Relaxed surfaces of Mn5Co3 (Im-3m)

Miller indices refer to the conventional cell with roughly a = 5.8 Å. A slab's termination, or an adsorbate's site, needn't be the most stable one. Unless it was free, the lattice is the bulk crystal's, which may come from another functional.

A (310) slab (18 Co and 30 Mn atoms, net moment 90.7 μB), relaxed in r2SCAN with the first 16 atoms held:
48
Lattice="5.7979 0 0 -2.8989 9.1672 0 0 0 24.3639" pbc="T T F"
Mn 1.449 1.833 10.807
Mn 4.348 1.833 10.807
Co 0 6.417 10.807
Co 2.899 6.417 10.807
Co 0 0 11.724
Mn 2.899 0 11.724
Mn -1.449 4.584 11.724
Mn 1.449 4.584 11.724
Co 0 2.75 12.64
Co 2.899 2.75 12.64
Mn -1.449 7.334 12.64
Mn 1.449 7.334 12.64
Mn 1.449 0.917 13.557
Mn 4.348 0.917 13.557
Co 0 5.5 13.557
Mn 2.899 5.5 13.557
Mn 1.483 0.128 7.146
Mn 4.315 0.128 7.146
Co 2.899 4.745 7.183
Co 0 4.911 7.173
Mn 2.899 7.309 7.909
Mn 1.482 2.791 7.993
Mn 4.316 2.791 7.993
Co 0 7.27 7.991
Co 0 0.956 8.922
Co 2.899 0.949 8.952
Mn -1.478 5.519 9.016
Mn 1.478 5.519 9.016
Mn -1.467 8.235 9.839
Mn 1.467 8.235 9.839
Mn 0 3.675 9.867
Co 2.899 3.666 9.885
Mn 1.447 3.651 14.481
Mn 4.351 3.651 14.481
Co 2.899 8.24 14.501
Co 0 8.253 14.459
Mn 0 1.789 15.431
Co 2.899 1.793 15.45
Mn -1.396 6.433 15.37
Mn 1.396 6.433 15.37
Co 0 4.564 16.277
Co 2.899 4.698 16.361
Mn -1.407 9.032 16.362
Mn 1.407 9.032 16.362
Mn 1.515 2.781 17.24
Mn 4.283 2.781 17.24
Co 2.899 6.942 17.185
Mn 0 6.924 17.448

A (211) slab (15 Co and 25 Mn atoms, net moment 74.8 μB), relaxed in r2SCAN with the first 16 atoms held:
40
Lattice="5.0211 0 0 0 8.1994 0 0 0 24.9313" pbc="T T F"
Mn 1.674 0 10.69
Mn 4.184 0 10.69
Co 1.674 4.1 10.69
Mn 4.184 4.1 10.69
Co 0 2.05 11.874
Mn 2.511 2.05 11.874
Co 0 6.15 11.874
Mn 2.511 6.15 11.874
Mn 0.837 0 13.057
Co 3.347 0 13.057
Mn 0.837 4.1 13.057
Mn 3.347 4.1 13.057
Co 1.674 2.05 14.241
Mn 4.184 2.05 14.241
Co 1.674 6.15 14.241
Mn 4.184 6.15 14.241
Mn 4.018 1.893 7.139
Mn 4.018 6.307 7.139
Co 1.498 1.971 7.212
Co 1.498 6.229 7.212
Mn 5.011 4.1 8.19
Co 0.048 0 8.287
Mn 2.491 4.1 8.349
Mn 2.53 0 8.366
Mn 0.796 2.075 9.512
Co 3.322 2.056 9.499
Mn 0.796 6.124 9.512
Co 3.322 6.144 9.499
Mn 0.003 0 15.44
Mn 2.522 0 15.416
Co 0.002 4.1 15.411
Mn 2.509 4.1 15.485
Mn 0.872 2.085 16.58
Mn 0.872 6.114 16.58
Co 3.356 2.039 16.668
Co 3.356 6.161 16.668
Co 1.729 0 17.674
Mn 4.345 4.1 17.737
Mn 4.225 0 17.832
Mn 1.883 4.1 17.883

A (100) slab (24 Co and 40 Mn atoms, net moment 118.4 μB), relaxed in r2SCAN:
64
Lattice="5.7979 0 0 0 11.5957 0 0 0 25.8757" pbc="T T F"
Mn 0 11.442 6.857
Co 2.899 11.368 7.14
Co 0 8.838 7.194
Co 2.899 8.957 7.18
Mn 1.412 1.388 8.541
Mn 4.386 1.388 8.541
Mn 1.401 7.21 8.529
Mn 4.397 7.21 8.529
Mn 1.4 4.395 8.552
Mn 4.397 4.395 8.552
Mn 1.38 10.183 8.625
Mn 4.418 10.183 8.625
Co 2.899 0.02 10.028
Co 0 2.897 9.986
Mn 2.899 2.899 10.009
Co 0 5.796 10.029
Co 2.899 5.792 9.986
Co 0 8.685 10.042
Mn 2.899 8.689 9.996
Co 0 0.019 10.076
Mn 1.46 1.47 11.487
Mn 4.337 1.47 11.487
Mn 1.459 4.338 11.484
Mn 4.339 4.338 11.484
Mn 1.458 7.243 11.481
Mn 4.34 7.243 11.481
Mn 1.454 10.145 11.488
Mn 4.344 10.145 11.488
Mn 0 0.002 12.94
Co 2.899 0.001 12.941
Co 0 2.898 12.939
Co 2.899 2.9 12.944
Mn 0 5.8 12.936
Co 2.899 5.798 12.935
Co 0 8.696 12.936
Co 2.899 8.697 12.931
Mn 1.458 1.445 14.395
Mn 4.34 1.445 14.395
Mn 1.454 4.347 14.388
Mn 4.344 4.347 14.388
Mn 1.46 7.268 14.388
Mn 4.337 7.268 14.388
Mn 1.459 10.136 14.391
Mn 4.339 10.136 14.391
Co 0 2.887 15.833
Co 0 5.817 15.8
Co 2.899 5.817 15.848
Co 0 11.594 15.847
Mn 2.899 2.891 15.879
Co 0 8.695 15.889
Mn 2.899 8.697 15.867
Co 2.899 11.59 15.89
Mn 1.401 1.412 17.347
Mn 4.397 1.412 17.347
Mn 1.38 4.385 17.25
Mn 4.418 4.385 17.25
Mn 1.412 7.185 17.334
Mn 4.386 7.185 17.334
Mn 1.4 10.193 17.324
Mn 4.397 10.193 17.324
Co 0 3.041 18.682
Co 2.899 3.159 18.696
Co 2.899 5.57 18.736
Mn 0 5.644 19.018
